Relaxed structures: Zn0.0625Mg0.9375S/MgS on ZnSe(001)

Each layer is strained to the substrate's lattice, and an alloy is one quasirandom cell.

A superlattice of the two layers (Mg46S48Zn2), relaxed in r2SCAN:
96
Lattice="7.9861 0 0 0 7.9861 0 0 0 33.7424" pbc="T T T"
Zn 0 0 0.699
Mg 3.993 0 0.679
Mg 0 3.993 0.691
Mg 3.993 3.993 0.685
S 1.945 0 2.041
S 6.041 0 2.041
S 1.998 3.993 2.087
S 5.988 3.993 2.087
Mg 1.984 1.988 3.475
Mg 6.002 1.988 3.475
Mg 1.984 5.998 3.475
Mg 6.002 5.998 3.475
S 0 1.997 4.897
S 3.993 1.991 4.877
S 0 5.989 4.897
S 3.993 5.995 4.877
Mg 0 0 6.3
Mg 3.993 0 6.295
Mg 0 3.993 6.305
Mg 3.993 3.993 6.3
S 1.997 0 7.703
S 5.989 0 7.703
S 1.992 3.993 7.723
S 5.994 3.993 7.723
Mg 1.987 1.984 9.125
Mg 5.999 1.984 9.125
Mg 1.987 6.002 9.125
Mg 5.999 6.002 9.125
S 3.993 1.998 10.512
S 3.993 5.988 10.512
S 0 1.944 10.558
S 0 6.042 10.558
Zn 0 0 11.91
Mg 3.993 0 11.906
Mg 0 3.993 11.917
Mg 3.993 3.993 11.915
S 1.942 0 13.261
S 6.044 0 13.261
S 1.996 3.993 13.315
S 5.99 3.993 13.315
Mg 1.98 1.984 14.697
Mg 6.006 1.984 14.697
Mg 1.98 6.002 14.697
Mg 6.006 6.002 14.697
S 0 1.993 16.126
S 3.993 1.983 16.093
S 0 5.993 16.126
S 3.993 6.003 16.093
Mg 0 0 17.536
Mg 3.993 0 17.522
Mg 0 3.993 17.528
Mg 3.993 3.993 17.499
S 2.001 0 18.939
S 5.985 0 18.939
S 2.005 3.993 18.928
S 5.981 3.993 18.928
Mg 1.999 1.999 20.346
Mg 5.987 1.999 20.346
Mg 1.999 5.987 20.346
Mg 5.987 5.987 20.346
S 0 1.997 21.756
S 3.993 1.997 21.76
S 0 5.989 21.756
S 3.993 5.989 21.76
Mg 0 0 23.17
Mg 3.993 0 23.171
Mg 0 3.993 23.169
Mg 3.993 3.993 23.171
S 1.997 0 24.584
S 5.989 0 24.584
S 1.997 3.993 24.58
S 5.989 3.993 24.58
Mg 1.999 1.999 25.995
Mg 5.987 1.999 25.995
Mg 1.999 5.987 25.995
Mg 5.987 5.987 25.995
S 0 2 27.402
S 3.993 2.004 27.412
S 0 5.986 27.402
S 3.993 5.982 27.412
Mg 0 0 28.805
Mg 3.993 0 28.812
Mg 0 3.993 28.819
Mg 3.993 3.993 28.841
S 1.993 0 30.216
S 5.993 0 30.216
S 1.984 3.993 30.248
S 6.002 3.993 30.248
Mg 1.983 1.98 31.644
Mg 6.003 1.98 31.644
Mg 1.983 6.006 31.644
Mg 6.003 6.006 31.644
S 3.993 1.997 33.026
S 3.993 5.989 33.026
S 0 1.94 33.082
S 0 6.047 33.082
